Relaxed point defects in NOFSr2Ca (Imm2)

Each is one defect in a periodic cell, named by the atoms that it adds and removes. Nearby atoms may have rearranged, and its site needn't be the most stable one. Unless it was free, the lattice is the bulk crystal's, which may come from another functional.

One F vacancy (Ca9F8N9O9Sr18, charge +1), relaxed in r2SCAN:
53
Lattice="-10.7818 0 0 0 0 -10.8888 -5.3909 -7.7867 -5.4444" pbc="T T T"
Sr -12.582 -5.189 -12.709
Sr -8.978 -5.191 -12.71
Sr -5.389 -5.201 -12.711
Sr -7.201 -2.6 -11.161
Sr -3.581 -2.599 -11.159
Sr -10.781 -2.6 -11.143
N -10.781 -5.2 -10.931
N -7.168 -5.215 -10.885
N -3.611 -5.216 -10.887
Ca -12.573 -5.202 -9.268
Ca -8.991 -5.202 -9.27
Ca -5.39 -5.025 -9.252
Ca -8.996 -0.001 -9.295
Ca -5.389 -0.002 -9.291
Ca -1.791 -0.001 -9.293
F -12.567 -7.784 -9.225
F -8.981 -2.58 -9.208
F -5.39 -2.576 -9.219
F -1.798 -2.58 -9.211
O -10.776 -5.186 -7.485
O -7.183 -5.18 -7.494
O -3.591 -5.178 -7.493
O -10.778 -0.002 -7.527
O -7.18 0.001 -7.535
O -3.595 -0.001 -7.531
Sr -10.783 -2.592 -7.265
Sr -7.19 -2.601 -7.262
Sr -3.588 -2.602 -7.267
Sr -8.925 -0.005 -5.794
Sr -1.849 -0.005 -5.792
Sr -12.586 -5.192 -5.715
Sr -8.97 -5.194 -5.714
Sr -5.387 -5.199 -5.701
Sr -5.39 -0.004 -5.717
N -12.588 -7.785 -5.508
N -5.389 -2.592 -5.485
N -9.005 -2.572 -5.441
N -1.785 -2.576 -5.448
F -14.372 -5.209 -3.766
F -10.783 -5.211 -3.775
F -7.191 -5.204 -3.767
Ca -10.787 -2.763 -3.81
Ca -7.181 -2.591 -3.828
Ca -3.599 -2.587 -3.826
F -3.606 -0.006 -3.783
O -12.572 -2.606 -2.05
O -8.985 -2.609 -2.052
O -5.389 -2.6 -2.042
Sr -5.387 0 -1.852
Sr -8.942 -0.007 -1.809
Sr -1.835 -0.002 -1.814
N -10.782 -0.004 -0.071
N -3.581 -0.001 -0.064

One F vacancy (Ca9F8N9O9Sr18, charge -1), relaxed in r2SCAN:
53
Lattice="-10.7818 0 0 0 0 -10.8888 -5.3909 -7.7867 -5.4444" pbc="T T T"
O -12.558 -7.786 -12.951
O -9.007 -7.784 -12.951
Sr -12.575 -5.198 -12.724
Sr -8.987 -5.198 -12.723
Sr -5.389 -5.194 -12.715
Sr -10.774 -2.595 -11.18
Sr -7.18 -2.595 -11.151
Sr -3.594 -2.596 -11.153
N -10.781 -5.187 -10.919
N -7.205 -5.168 -10.948
N -3.575 -5.165 -10.946
Ca -12.584 -5.193 -9.288
Ca -8.976 -5.193 -9.289
Ca -5.39 -5.219 -9.281
Ca -8.981 -0.004 -9.277
Ca -5.387 0.001 -9.276
Ca -1.794 -0.002 -9.278
F -12.534 -7.778 -9.214
F -12.571 -2.59 -9.221
F -8.987 -2.587 -9.219
F -5.387 -2.556 -9.218
O -14.349 -5.159 -7.481
O -10.78 -5.195 -7.506
O -7.213 -5.157 -7.484
O -0.001 -0.003 -7.512
Sr -14.389 -7.778 -7.286
Sr -10.781 -2.6 -7.273
Sr -7.181 -2.591 -7.278
Sr -3.596 -2.593 -7.277
Sr -12.573 -5.2 -5.71
Sr -8.989 -5.201 -5.709
Sr -5.395 -5.196 -5.722
Sr -9.002 -0.006 -5.692
Sr -5.39 -0.002 -5.713
Sr -1.778 -0.012 -5.693
N -12.594 -2.631 -5.503
N -8.966 -2.628 -5.505
N -5.39 -2.598 -5.471
F -14.379 -5.198 -3.777
F -10.781 -5.237 -3.772
F -7.184 -5.198 -3.775
Ca -10.786 -2.567 -3.846
Ca -7.2 -2.597 -3.837
Ca -3.588 -2.594 -3.836
F -3.638 -0.009 -3.771
O -5.386 -2.593 -2.059
O -8.95 -2.628 -2.043
O -1.824 -2.63 -2.042
Sr -5.389 -0.001 -1.816
Sr -1.784 0 -1.841
N -7.182 -0.009 -0.025
N -3.597 -0.004 -0.025
N 0.001 0 -0.002

One O vacancy (Ca9F9N9O8Sr18, charge +2), relaxed in r2SCAN:
53
Lattice="-10.7818 0 0 0 0 -10.8888 -5.3909 -7.7867 -5.4444" pbc="T T T"
N -5.394 -7.783 -16.139
Ca -7.397 -7.783 -14.791
O -12.609 -7.785 -12.953
O -8.956 -7.782 -12.953
Sr -5.394 -5.044 -12.759
Sr -12.563 -5.177 -12.729
Sr -8.997 -5.173 -12.725
Sr -7.192 -2.603 -11.159
Sr -3.592 -2.599 -11.158
Sr -10.782 -2.599 -11.134
N -14.404 -5.237 -10.982
N -7.158 -5.238 -10.978
N -10.782 -5.194 -10.901
Ca -12.584 -5.18 -9.28
Ca -8.986 -5.179 -9.281
Ca -5.391 -5.21 -9.297
Ca -8.779 0 -9.346
Ca -5.394 -0.001 -9.295
F -12.584 -7.785 -9.176
F -8.98 -7.785 -9.177
F -5.392 -7.786 -9.2
F -8.942 -2.603 -9.224
F -5.391 -2.581 -9.235
F -1.841 -2.619 -9.223
O -14.378 -5.217 -7.505
O -10.78 -5.187 -7.502
O -7.181 -5.221 -7.507
Sr -14.392 -7.785 -7.254
Sr -10.779 -2.743 -7.312
Sr -7.174 -2.613 -7.283
Sr -3.609 -2.609 -7.284
Sr -12.578 -5.193 -5.714
Sr -8.981 -5.187 -5.715
Sr -5.39 -5.19 -5.691
Sr -5.391 -0.002 -5.728
Sr -8.839 -0.001 -5.553
Sr -1.944 -0.003 -5.555
N -9.013 -2.552 -5.534
N -5.393 -2.589 -5.457
N -1.77 -2.554 -5.536
Ca -10.785 -2.577 -3.855
F -14.334 -5.174 -3.778
F -10.781 -5.209 -3.791
F -7.234 -5.174 -3.781
Ca -7.192 -2.61 -3.835
Ca -3.592 -2.607 -3.837
O -8.99 -2.563 -2.062
O -5.389 -2.603 -2.054
O -1.791 -2.567 -2.061
Sr -5.392 -0.003 -1.857
Sr -1.779 -0.003 -1.808
N -7.171 -0.002 -0.057
N -3.615 -0.003 -0.057

One O vacancy (Ca9F9N9O8Sr18, charge +1, atomic moments summing to 0.3 μB), relaxed in r2SCAN:
53
Lattice="-10.7818 0 0 0 0 -10.8888 -5.3909 -7.7867 -5.4444" pbc="T T T"
Ca -7.325 -7.785 -14.789
Ca -10.783 -7.785 -14.727
O -12.593 -7.784 -12.951
O -8.97 -7.785 -12.95
Sr -12.569 -5.18 -12.721
Sr -8.991 -5.182 -12.722
Sr -5.389 -5.088 -12.717
Sr -7.192 -2.599 -11.156
Sr -3.591 -2.598 -11.155
Sr -10.782 -2.598 -11.144
N -14.387 -5.211 -10.942
N -10.781 -5.198 -10.91
N -7.175 -5.212 -10.943
N -0.001 -0.002 -10.841
Ca -12.582 -5.175 -9.279
Ca -8.985 -5.179 -9.279
Ca -5.393 -5.194 -9.281
Ca -8.851 0 -9.345
F -5.392 -7.786 -9.21
F -8.961 -2.607 -9.223
F -5.391 -2.578 -9.225
F -1.821 -2.612 -9.222
O -14.375 -5.202 -7.5
O -10.779 -5.189 -7.496
O -7.184 -5.202 -7.5
Sr -14.384 -7.786 -7.273
Sr -7.181 -7.786 -7.273
Sr -10.783 -2.697 -7.277
Sr -7.181 -2.605 -7.277
Sr -3.603 -2.604 -7.276
Sr -12.581 -5.194 -5.711
Sr -8.981 -5.193 -5.711
Sr -5.391 -5.195 -5.696
Sr -5.391 -0.003 -5.718
Sr -8.898 0 -5.613
Sr -1.885 -0.004 -5.612
N -9.001 -7.786 -5.496
N -8.999 -2.578 -5.5
N -5.393 -2.591 -5.468
N -1.786 -2.579 -5.499
F -14.352 -5.179 -3.776
F -10.783 -5.208 -3.781
F -7.213 -5.181 -3.778
Ca -10.784 -2.589 -3.84
Ca -7.191 -2.607 -3.835
Ca -3.595 -2.606 -3.836
F -7.188 -0.005 -3.758
F -3.596 -0.001 -3.759
O -8.985 -2.581 -2.056
O -5.392 -2.597 -2.055
O -1.797 -2.581 -2.056
Sr -5.391 0 -1.852
N -7.173 -0.001 -0.052

One N vacancy (Ca9F9N8O9Sr18, charge +3), relaxed in r2SCAN:
53
Lattice="-10.7818 0 0 0 0 -10.8888 -5.3909 -7.7867 -5.4444" pbc="T T T"
O -5.393 -7.784 -13.148
O -12.54 -7.781 -12.943
O -9.028 -7.785 -12.946
Sr -12.589 -5.162 -12.73
Sr -8.977 -5.166 -12.729
Sr -5.395 -5.173 -12.709
Sr -10.782 -7.786 -11.143
Sr -10.787 -2.714 -11.13
Sr -7.192 -2.611 -11.144
Sr -3.593 -2.611 -11.146
N -14.362 -5.213 -10.913
N -7.213 -5.213 -10.908
N -10.786 -5.119 -10.941
Ca -12.591 -5.184 -9.272
Ca -8.985 -5.188 -9.269
Ca -5.395 -5.188 -9.274
Ca -5.395 0.001 -9.255
F -5.397 -7.784 -9.173
F -9.015 -2.499 -9.226
F -5.39 -2.533 -9.224
F -1.774 -2.506 -9.225
Ca -8.771 -0.003 -9.085
Ca -2.014 -0.001 -9.084
O -10.784 -5.215 -7.508
O -7.148 -5.247 -7.461
O -3.635 -5.248 -7.461
Sr -14.253 -7.783 -7.45
Sr -7.319 -7.78 -7.446
Sr -10.783 -2.611 -7.265
Sr -7.197 -2.62 -7.287
Sr -3.589 -2.62 -7.282
Sr -12.582 -5.181 -5.698
Sr -8.986 -5.182 -5.701
Sr -5.392 -5.075 -5.678
Sr -9.009 -0.003 -5.705
Sr -1.777 -0.003 -5.711
N -8.872 -7.786 -5.481
N -5.396 -2.671 -5.494
N -8.967 -2.576 -5.469
N -1.817 -2.577 -5.468
F -14.4 -5.277 -3.776
F -10.784 -5.256 -3.782
F -7.168 -5.279 -3.782
Ca -10.785 -2.596 -3.831
Ca -7.2 -2.6 -3.824
Ca -3.594 -2.6 -3.828
F -7.15 -0.001 -3.779
F -3.636 -0.014 -3.778
O -5.392 -2.566 -2.059
O -9.026 -2.532 -2.016
O -1.761 -2.532 -2.022
Sr -5.393 0 -1.813
N -7.308 -0.002 -0.041

One N vacancy (Ca9F9N8O9Sr18, charge +1), relaxed in r2SCAN:
53
Lattice="-10.7818 0 0 0 0 -10.8888 -5.3909 -7.7867 -5.4444" pbc="T T T"
Ca -10.782 -7.784 -14.725
O -8.992 -7.784 -12.962
O -5.399 -7.783 -12.956
Sr -12.588 -5.182 -12.716
Sr -8.98 -5.18 -12.715
Sr -5.394 -5.196 -12.718
Sr -10.795 -2.683 -11.173
Sr -7.19 -2.612 -11.151
Sr -3.61 -2.613 -11.15
N -14.369 -5.199 -10.919
N -10.778 -5.175 -10.916
N -7.193 -5.199 -10.919
Ca -12.58 -5.183 -9.277
Ca -8.994 -5.185 -9.278
Ca -5.397 -5.195 -9.278
F -12.564 -7.782 -9.218
F -9.005 -7.776 -9.218
F -8.978 -2.575 -9.214
F -5.394 -2.569 -9.215
F -1.811 -2.583 -9.215
Ca -8.856 -0.004 -9.185
Ca -1.928 0.001 -9.182
O -14.383 -5.208 -7.482
O -10.778 -5.2 -7.5
O -7.171 -5.21 -7.482
O -7.19 0.001 -7.516
Sr -14.306 -7.785 -7.341
Sr -10.783 -7.785 -7.273
Sr -10.784 -2.59 -7.278
Sr -7.196 -2.603 -7.273
Sr -3.59 -2.602 -7.275
Sr -12.568 -5.183 -5.708
Sr -8.986 -5.184 -5.708
Sr -5.383 -5.113 -5.716
Sr -8.998 -0.006 -5.697
Sr -5.394 -0.003 -5.714
Sr -1.792 -0.004 -5.696
N -8.985 -2.592 -5.475
N -5.398 -2.611 -5.484
N -1.809 -2.592 -5.475
F -14.367 -5.196 -3.768
F -10.784 -5.214 -3.77
F -7.198 -5.195 -3.767
Ca -10.784 -2.591 -3.842
Ca -7.188 -2.602 -3.836
Ca -3.602 -2.603 -3.835
F -0.004 -0.002 -3.759
O -5.397 -2.581 -2.059
O -9.003 -2.571 -2.04
O -1.795 -2.572 -2.04
Sr -1.873 -0.004 -1.894
N -7.228 -0.001 -0.032
N -3.559 -0.004 -0.03

One N vacancy (Ca9F9N8O9Sr18, charge +2, atomic moments summing to 0.3 μB), relaxed in r2SCAN:
53
Lattice="-10.7818 0 0 0 0 -10.8888 -5.3909 -7.7867 -5.4444" pbc="T T T"
O -12.564 -7.786 -12.961
O -9.005 -7.785 -12.962
O -5.395 -7.785 -13.043
Sr -12.588 -5.172 -12.719
Sr -8.98 -5.172 -12.718
Sr -5.393 -5.184 -12.714
Sr -10.785 -7.786 -11.157
Sr -10.788 -2.696 -11.149
Sr -7.187 -2.608 -11.148
Sr -3.607 -2.609 -11.147
N -14.369 -5.203 -10.915
N -7.198 -5.204 -10.914
N -10.783 -5.15 -10.928
Ca -12.584 -5.193 -9.28
Ca -8.991 -5.194 -9.281
Ca -5.396 -5.192 -9.271
Ca -5.393 0 -9.28
F -12.563 -7.785 -9.211
F -9.007 -7.784 -9.211
F -5.393 -2.552 -9.215
F -9.003 -2.514 -9.225
F -1.784 -2.517 -9.226
Ca -8.811 -0.002 -9.133
Ca -1.975 -0.001 -9.132
O -14.399 -5.23 -7.468
O -10.781 -5.206 -7.509
O -7.161 -5.232 -7.467
Sr -14.289 -7.785 -7.386
Sr -10.784 -2.602 -7.271
Sr -7.195 -2.613 -7.274
Sr -3.59 -2.613 -7.276
Sr -12.57 -5.182 -5.703
Sr -8.992 -5.182 -5.703
Sr -5.389 -5.092 -5.698
Sr -8.996 -0.002 -5.704
Sr -1.79 -0.002 -5.705
N -8.981 -2.582 -5.471
N -5.395 -2.635 -5.488
N -1.811 -2.583 -5.471
F -14.39 -5.264 -3.78
F -7.176 -5.267 -3.781
F -10.785 -5.237 -3.771
Ca -10.787 -2.594 -3.832
Ca -7.192 -2.595 -3.838
Ca -3.599 -2.597 -3.836
F -0.003 -0.001 -3.751
O -5.395 -2.577 -2.065
O -9.014 -2.55 -2.025
O -1.778 -2.553 -2.025
Sr -1.89 0 -1.942
Sr -5.393 0 -1.817
N -7.267 0 -0.038
N -3.521 0 -0.035

One Sr vacancy (Ca9F9N9O9Sr17, charge -2), relaxed in r2SCAN:
53
Lattice="-10.7818 0 0 0 0 -10.8888 -5.3909 -7.7867 -5.4444" pbc="T T T"
Ca -10.781 -7.78 -14.735
Ca -14.417 -7.748 -14.733
Ca -7.155 -7.742 -14.727
Sr -5.393 -5.19 -12.799
Sr -12.571 -5.186 -12.719
Sr -8.992 -5.192 -12.718
Sr -10.785 -7.76 -11.164
Sr -10.779 -2.621 -11.164
Sr -7.207 -2.574 -11.171
Sr -3.576 -2.581 -11.167
N -7.176 -5.183 -10.981
N -3.608 -5.191 -10.984
N -10.783 -5.19 -10.925
N -10.788 -0.207 -10.862
Ca -12.593 -5.187 -9.298
Ca -8.974 -5.187 -9.296
Ca -5.392 -5.191 -9.273
F -12.618 -7.752 -9.196
F -8.947 -7.761 -9.2
F -5.391 -7.773 -9.218
F -8.942 -2.624 -9.198
F -5.393 -2.611 -9.215
F -1.84 -2.619 -9.202
O -14.241 -5.189 -7.673
O -7.32 -5.191 -7.676
O -10.781 -5.187 -7.48
O -10.78 -0.003 -7.483
O -7.186 0 -7.518
O -3.597 -0.003 -7.513
Sr -10.78 -7.751 -7.284
Sr -10.784 -2.626 -7.286
Sr -14.456 -7.669 -7.201
Sr -7.109 -7.668 -7.206
Sr -7.111 -2.702 -7.201
Sr -3.671 -2.71 -7.206
Sr -12.684 -5.188 -5.718
Sr -8.877 -5.195 -5.721
Sr -8.961 -0.019 -5.722
Sr -1.821 -0.013 -5.722
N -12.577 -7.776 -5.486
N -8.984 -7.783 -5.487
N -12.577 -2.596 -5.489
N -8.992 -2.603 -5.486
N -5.387 -2.382 -5.418
F -10.785 -5.192 -3.789
Ca -10.787 -2.599 -3.842
Ca -7.152 -2.634 -3.847
Ca -3.629 -2.637 -3.842
F -14.252 -5.183 -3.678
F -7.316 -5.179 -3.678
O -8.988 -2.584 -2.073
O -1.792 -2.582 -2.065
O -5.391 -2.584 -2.043

One Ca vacancy (Ca8F9N9O9Sr18, charge -2), relaxed in r2SCAN:
53
Lattice="-10.7818 0 0 0 0 -10.8888 -5.3909 -7.7867 -5.4444" pbc="T T T"
Ca -14.374 -7.759 -14.727
Ca -7.189 -7.761 -14.721
O -16.165 -7.782 -12.925
Sr -12.531 -5.194 -12.759
Sr -9.025 -5.191 -12.759
Sr -5.392 -5.191 -12.586
Sr -10.78 -2.599 -11.17
Sr -14.385 -7.741 -11.113
Sr -7.169 -7.743 -11.116
N -14.184 -5.194 -11.086
N -7.379 -5.196 -11.082
Sr -7.172 -2.652 -11.115
Sr -3.61 -2.649 -11.112
N -10.779 -5.194 -10.908
Ca -12.62 -5.195 -9.304
Ca -8.941 -5.193 -9.297
Ca -5.391 -0.029 -9.28
F -8.986 -2.579 -9.209
F -1.792 -2.585 -9.211
F -5.39 -2.337 -9.2
O -10.782 -5.19 -7.484
O -7.181 -0.024 -7.507
O -3.592 -0.021 -7.505
O -7.377 -5.193 -7.351
Sr -14.382 -7.737 -7.292
Sr -7.178 -7.74 -7.294
O -14.181 -5.19 -7.35
Sr -10.779 -2.591 -7.258
Sr -7.18 -2.649 -7.293
Sr -3.597 -2.645 -7.293
Sr -5.388 -5.198 -5.839
Sr -12.534 -5.198 -5.674
Sr -9.027 -5.195 -5.677
Sr -5.389 -0.008 -5.725
N -5.391 -7.785 -5.474
N -8.978 -2.586 -5.477
N -5.389 -2.605 -5.474
N -1.802 -2.592 -5.478
F -10.78 -5.205 -3.791
F -7.165 -5.197 -3.791
F -3.615 -5.194 -3.79
Ca -10.783 -2.567 -3.833
Ca -7.187 -2.627 -3.837
Ca -3.592 -2.626 -3.837
F -10.779 -0.26 -3.762
F -7.184 -0.02 -3.765
F -3.594 -0.014 -3.768
O -8.984 -2.57 -2.062
O -1.793 -2.573 -2.06
O -5.387 -2.598 -2.036
Sr -5.387 -0.005 -1.814
N -7.192 -0.02 -0.037
N -3.583 -0.015 -0.034

One Ca vacancy (Ca8F9N9O9Sr18, charge -1, atomic moments summing to 0.7 μB), relaxed in r2SCAN:
53
Lattice="-10.7818 0 0 0 0 -10.8888 -5.3909 -7.7867 -5.4444" pbc="T T T"
Ca -14.376 -7.765 -14.733
Ca -7.189 -7.763 -14.731
O -5.386 -7.767 -12.923
Sr -12.547 -5.191 -12.758
Sr -9.014 -5.194 -12.757
Sr -5.387 -5.19 -12.698
Sr -10.778 -2.592 -11.169
Sr -14.391 -7.786 -11.116
Sr -7.165 -7.785 -11.115
N -14.212 -5.196 -11.061
N -7.347 -5.196 -11.063
Sr -7.167 -2.614 -11.115
Sr -3.616 -2.616 -11.115
N -10.78 -5.198 -10.909
Ca -5.392 -0.022 -9.274
F -8.987 -7.786 -9.216
Ca -12.589 -5.193 -9.241
Ca -8.971 -5.193 -9.242
F -12.573 -2.598 -9.217
F -8.987 -2.596 -9.213
F -5.39 -2.335 -9.205
O -10.778 -5.188 -7.504
O -7.192 -0.001 -7.496
O -3.581 -0.001 -7.494
O -14.157 -5.189 -7.375
O -7.401 -5.19 -7.377
Sr -14.38 -7.738 -7.3
Sr -7.179 -7.737 -7.301
Sr -10.781 -2.59 -7.261
Sr -7.178 -2.645 -7.299
Sr -3.596 -2.645 -7.3
Sr -5.39 -5.201 -5.875
Sr -12.531 -5.199 -5.669
Sr -9.027 -5.201 -5.669
Sr -5.389 -0.023 -5.724
N -5.389 -7.782 -5.48
N -8.981 -2.588 -5.479
N -5.388 -2.614 -5.478
N -1.801 -2.59 -5.478
F -7.17 -5.194 -3.77
F -3.611 -5.193 -3.774
Ca -10.781 -2.573 -3.828
Ca -7.188 -2.62 -3.846
Ca -3.593 -2.622 -3.841
F -10.779 -0.261 -3.764
F -7.182 -0.002 -3.77
F -10.78 -5.194 -3.742
O -8.972 -2.59 -2.052
O -5.39 -2.609 -2.034
O -1.802 -2.589 -2.049
Sr -5.388 -0.003 -1.816
N -7.192 -0.022 -0.036
N -3.585 -0.022 -0.035

One interstitial F atom (Ca9F10N9O9Sr18, charge -1), loosely relaxed in r2SCAN:
55
Lattice="-10.7818 0 0 0 0 -10.8888 -5.3909 -7.7867 -5.4444" pbc="T T T"
Ca -7.188 -7.775 -14.704
O -12.578 -7.784 -12.894
O -8.975 -7.758 -12.917
O -5.394 -7.756 -12.916
Sr -12.579 -5.201 -12.736
Sr -8.988 -5.201 -12.695
Sr -5.386 -5.199 -12.693
Sr -10.766 -2.58 -11.159
Sr -3.605 -2.582 -11.161
Sr -7.187 -2.607 -11.135
N -10.789 -5.17 -10.93
N -7.188 -5.2 -10.911
N -3.587 -5.173 -10.927
N -7.188 -0.091 -10.803
Ca -12.577 -4.967 -9.35
Ca -8.976 -0.006 -9.263
Ca -5.404 -0.002 -9.262
Ca -8.985 -5.158 -9.237
Ca -5.392 -5.154 -9.236
F -8.979 -2.581 -9.212
F -5.396 -2.58 -9.213
F -1.798 -2.543 -9.227
F -12.579 -6.51 -7.877
O -7.187 -5.199 -7.495
O -10.54 -4.982 -7.465
O -3.833 -4.983 -7.465
Sr -7.188 -7.77 -7.255
Sr -7.186 -2.596 -7.25
Sr -10.755 -2.558 -7.248
Sr -3.622 -2.559 -7.249
Sr -12.579 -5.236 -5.838
Sr -8.971 -5.193 -5.691
Sr -5.404 -5.191 -5.69
Sr -8.969 -0.015 -5.662
Sr -5.405 -0.012 -5.664
Sr -1.796 -0.005 -5.686
N -12.58 -2.611 -5.471
N -8.997 -2.622 -5.465
N -5.378 -2.621 -5.464
F -7.186 -0.458 -4.016
F -14.36 -5.194 -3.776
F -10.799 -5.192 -3.777
Ca -7.191 -2.672 -3.84
Ca -10.794 -2.632 -3.846
Ca -3.585 -2.635 -3.843
F -10.79 -0.025 -3.75
F -3.586 -0.026 -3.75
F -7.188 -5.213 -3.731
O -8.996 -2.615 -2.035
O -5.375 -2.614 -2.036
O -1.793 -2.588 -2.045
Sr -8.984 -0.047 -1.839
Sr -5.389 -0.045 -1.838
N -3.588 -0.013 -0.012
N -0.007 -0.011 -0.013

One interstitial O atom (Ca9F9N9O10Sr18, charge -2), loosely relaxed in r2SCAN:
55
Lattice="-10.7818 0 0 0 0 -10.8888 -5.3909 -7.7867 -5.4444" pbc="T T T"
Ca -14.379 -7.738 -14.797
F -3.594 -3.784 -13.118
Sr -12.631 -5.25 -12.85
Sr -5.342 -5.247 -12.851
Sr -8.984 -5.227 -12.764
Sr -10.749 -2.639 -11.201
Sr -7.22 -2.643 -11.203
Sr -3.595 -2.638 -11.186
N -10.776 -5.256 -10.977
N -7.197 -5.259 -10.976
N -14.38 -5.364 -10.833
Ca -5.404 -0.059 -9.35
Ca -12.587 -5.275 -9.332
Ca -5.389 -5.273 -9.327
Ca -8.987 -5.235 -9.331
F -12.596 -2.638 -9.282
F -5.376 -2.632 -9.281
Ca -1.79 -0.059 -9.345
F -8.986 -2.738 -9.246
O -10.755 -5.225 -7.564
O -7.217 -5.227 -7.564
O -3.597 -0.045 -7.564
O -14.374 -5.236 -7.538
O -10.812 -0.074 -7.548
O -7.157 -0.074 -7.549
Sr -10.783 -2.657 -7.336
Sr -7.189 -2.661 -7.335
Sr -3.595 -2.66 -7.345
Sr -8.987 -5.251 -5.775
Sr -8.984 -0.058 -5.785
Sr -5.402 -0.034 -5.784
Sr -1.789 -0.036 -5.787
Sr -12.635 -5.255 -5.681
Sr -5.336 -5.253 -5.683
N -8.987 -2.661 -5.554
N -12.57 -2.611 -5.579
N -5.404 -2.608 -5.577
O -14.378 -5.52 -4.025
Ca -3.596 -2.586 -3.993
Ca -10.771 -2.604 -3.876
Ca -7.205 -2.601 -3.875
F -3.596 -0.068 -3.853
F -10.753 -5.268 -3.821
F -7.221 -5.277 -3.823
F -10.775 -0.037 -3.845
F -7.2 -0.041 -3.842
O -8.985 -2.652 -2.13
O -12.266 -2.431 -2.11
O -5.703 -2.431 -2.113
Sr -8.988 -0.044 -1.869
Sr -5.413 -0.026 -1.88
Sr -1.775 -0.03 -1.881
N -10.818 -0.083 -0.104
N -7.16 -0.087 -0.105
N -3.595 -0.063 -0.08

One interstitial N atom (Ca9F9N10O9Sr18, charge +1, atomic moments summing to 1.2 μB), loosely relaxed in r2SCAN:
55
Lattice="-10.7818 0 0 0 0 -10.8888 -5.3909 -7.7867 -5.4444" pbc="T T T"
N -8.993 -7.785 -16.325
Ca -7.495 -7.785 -14.489
O -12.602 -7.786 -12.993
Sr -12.585 -5.169 -12.727
Sr -8.995 -5.169 -12.695
Sr -5.408 -5.223 -12.713
Sr -10.767 -2.633 -11.169
Sr -7.181 -2.6 -11.172
Sr -7.194 -7.785 -11.083
Sr -3.607 -2.611 -11.138
N -14.367 -5.197 -10.928
N -7.2 -5.182 -10.897
N -10.783 -5.136 -10.934
N -0.394 -0.001 -10.44
Ca -8.997 -5.197 -9.274
Ca -5.378 -5.2 -9.276
Ca -12.566 -5.127 -9.296
Ca -8.852 0 -9.256
Ca -5.449 -0.001 -9.274
F -5.401 -2.584 -9.211
F -1.831 -2.614 -9.197
F -9.007 -2.474 -9.24
O -14.353 -5.188 -7.516
O -10.767 -5.193 -7.513
O -7.171 -5.23 -7.465
O -3.683 -0.001 -7.434
O -0.048 0 -7.411
Sr -10.796 -2.567 -7.267
Sr -7.195 -2.618 -7.281
Sr -3.605 -2.62 -7.256
Sr -12.567 -5.183 -5.724
Sr -8.996 -5.178 -5.698
Sr -5.375 -5.154 -5.719
Sr -8.997 0 -5.738
Sr -5.414 0.001 -5.717
N -12.568 -7.784 -5.505
N -8.976 -2.586 -5.48
N -5.39 -2.649 -5.492
N -1.815 -2.598 -5.457
Ca -7.169 -2.658 -3.852
F -7.052 -0.002 -3.858
F -14.396 -5.317 -3.795
F -10.79 -5.207 -3.766
F -7.222 -5.174 -3.752
Ca -10.777 -2.589 -3.836
Ca -3.604 -2.592 -3.828
F -0.001 -0.002 -3.775
F -3.574 0 -3.727
O -8.965 -2.598 -2.079
O -5.375 -2.593 -2.066
Sr -8.726 0 -2.121
O -1.786 -2.554 -2.019
Sr -5.339 -0.002 -1.818
Sr -1.826 0 -1.838
N -10.339 0 -0.482

One interstitial N atom (Ca9F9N10O9Sr18, charge +3), relaxed in r2SCAN:
55
Lattice="-10.7818 0 0 0 0 -10.8888 -5.3909 -7.7867 -5.4444" pbc="T T T"
Ca -10.675 -7.751 -14.599
Ca -7.306 -7.75 -14.6
O -8.988 -7.756 -13.007
Sr -12.59 -5.159 -12.727
Sr -8.987 -5.17 -12.728
Sr -5.38 -5.161 -12.726
Sr -14.379 -7.776 -11.152
Sr -10.757 -2.659 -11.167
Sr -7.222 -2.662 -11.168
Sr -3.598 -2.591 -11.158
Sr -10.777 -7.775 -11.145
Sr -7.202 -7.774 -11.143
N -14.376 -5.219 -10.94
N -7.21 -5.15 -10.929
N -10.759 -5.148 -10.932
Ca -12.586 -5.154 -9.294
Ca -8.99 -5.178 -9.279
Ca -5.391 -5.153 -9.294
F -5.462 -2.406 -9.264
F -1.729 -2.403 -9.263
F -5.497 -7.759 -9.241
F -12.479 -7.75 -9.239
F -8.987 -2.64 -9.151
F -8.99 -7.743 -9.125
Ca -8.985 -0.338 -8.825
O -3.594 -5.125 -7.641
O -7.154 -0.018 -7.557
O -0.038 -0.015 -7.559
O -10.827 -5.244 -7.447
O -7.136 -5.246 -7.444
Sr -10.762 -7.747 -7.292
Sr -7.218 -7.746 -7.295
Sr -3.596 -2.577 -7.304
Sr -10.827 -2.675 -7.234
Sr -7.146 -2.677 -7.234
Sr -8.984 -5.168 -5.697
Sr -12.698 -5.13 -5.715
Sr -5.266 -5.135 -5.715
N -8.988 -7.765 -5.463
N -15.534 -7.747 -5.491
N -13.198 -7.746 -5.486
N -14.364 -7.085 -5.491
N -5.369 -2.589 -5.486
N -1.825 -2.589 -5.486
N -8.987 -2.526 -5.462
Ca -10.843 -2.655 -3.859
Ca -7.133 -2.657 -3.86
F -10.839 -5.282 -3.814
F -7.132 -5.285 -3.816
Ca -3.601 -2.554 -3.831
F -3.595 -4.912 -3.651
Sr -8.989 -0.175 -2.37
O -8.985 -2.59 -2.093
O -5.453 -2.487 -2.011
O -1.738 -2.485 -2.013
